Relaxed structures: F-43m DyNiSb(110) on Fm-3m Mg2Ge(110)

1 cell of DyNiSb(110) on 1 of Mg2Ge(110), with [1-10] along [1-10]; the film is strained by +0.8% and +0.8% in the plane and −0.4% along its normal. The learned potential PET-MAD placed the film on the substrate, for up to three pairs of terminations. DFT then relaxed up to 6 Å on each side of the interface, with the rest of the substrate held and the rest of the film rigid, and the same atoms of each slab alone.

The interface (10 Dy, 10 Ge, 20 Mg, 10 Ni and 10 Sb atoms), relaxed in r2SCAN+rVV10:
60
Lattice="4.4848 0 0 0 6.3425 0 0 0 56" pbc="T T F"
Ge 2.243 3.172 6.677
Mg 0.001 1.714 6.77
Mg 0.001 4.628 6.773
Ge 0 0 8.893
Mg 2.243 1.612 8.924
Mg 2.244 4.731 8.923
Mg 0 1.586 11.19
Ge 2.242 3.171 11.19
Mg 0 4.757 11.19
Ge 0 0 13.433
Mg 2.242 1.586 13.433
Mg 2.242 4.757 13.433
Mg 0 1.586 15.675
Ge 2.242 3.171 15.675
Mg 0 4.757 15.675
Ge 0 0 17.917
Mg 2.242 1.586 17.917
Mg 2.242 4.757 17.917
Mg 0 1.586 20.16
Ge 2.242 3.171 20.16
Mg 0 4.757 20.16
Ge 0 0 22.409
Mg 2.243 1.577 22.395
Mg 2.243 4.76 22.396
Ge 2.243 3.162 24.613
Mg 0.001 1.566 24.692
Mg 0 4.787 24.674
Mg 2.243 1.561 26.805
Mg 2.242 4.66 26.798
Ge 0.001 6.3 27.067
Ni 0.01 1.702 28.762
Sb 2.251 3.076 29.253
Dy 2.252 6.281 29.437
Dy 0.009 2.796 31.433
Ni 2.251 4.452 31.543
Sb 0.009 5.959 31.6
Ni 0.009 1.258 33.722
Sb 2.251 2.833 33.705
Dy 2.252 6.016 33.766
Dy 0.009 2.829 35.945
Ni 2.252 4.408 35.944
Sb 0.009 5.993 35.944
Ni 0.009 1.236 38.16
Sb 2.252 2.822 38.16
Dy 2.251 6 38.16
Dy 0.009 2.829 40.376
Ni 2.252 4.408 40.376
Sb 0.009 5.993 40.375
Ni 0.009 1.236 42.591
Sb 2.252 2.822 42.591
Dy 2.251 6 42.592
Dy 0.009 2.829 44.807
Ni 2.252 4.408 44.807
Sb 0.009 5.993 44.806
Ni 0.01 1.26 47.034
Sb 2.249 2.814 47.049
Dy 2.253 6.008 47.028
Ni 2.251 4.475 49.08
Dy 0.006 2.788 49.268
Sb 0.01 5.935 49.325

The strained slab of F-43m DyNiSb(110) alone (10 Dy, 10 Ni and 10 Sb atoms), relaxed in r2SCAN+rVV10:
30
Lattice="4.4848 0 0 0 6.3425 0 0 0 33.6" pbc="T T F"
Sb 2.254 2.794 6.772
Dy 2.253 5.995 6.867
Ni 0.011 1.27 7.062
Dy 0.011 2.844 9.048
Sb 0.011 5.985 9.043
Ni 2.253 4.487 9.053
Ni 0.011 1.239 11.276
Sb 2.253 2.841 11.267
Dy 2.254 6.024 11.263
Dy 0.011 2.84 13.474
Ni 2.254 4.419 13.474
Sb 0.011 6.005 13.473
Ni 0.011 1.248 15.69
Sb 2.254 2.834 15.689
Dy 2.253 6.011 15.69
Dy 0.011 2.84 17.905
Ni 2.254 4.419 17.905
Sb 0.011 6.005 17.905
Ni 0.011 1.248 20.121
Sb 2.254 2.834 20.12
Dy 2.253 6.011 20.121
Dy 0.011 2.84 22.337
Ni 2.254 4.419 22.336
Sb 0.011 6.005 22.336
Ni 0.012 1.272 24.563
Sb 2.251 2.825 24.578
Dy 2.255 6.02 24.557
Ni 2.253 4.487 26.609
Dy 0.008 2.8 26.798
Sb 0.012 5.947 26.855
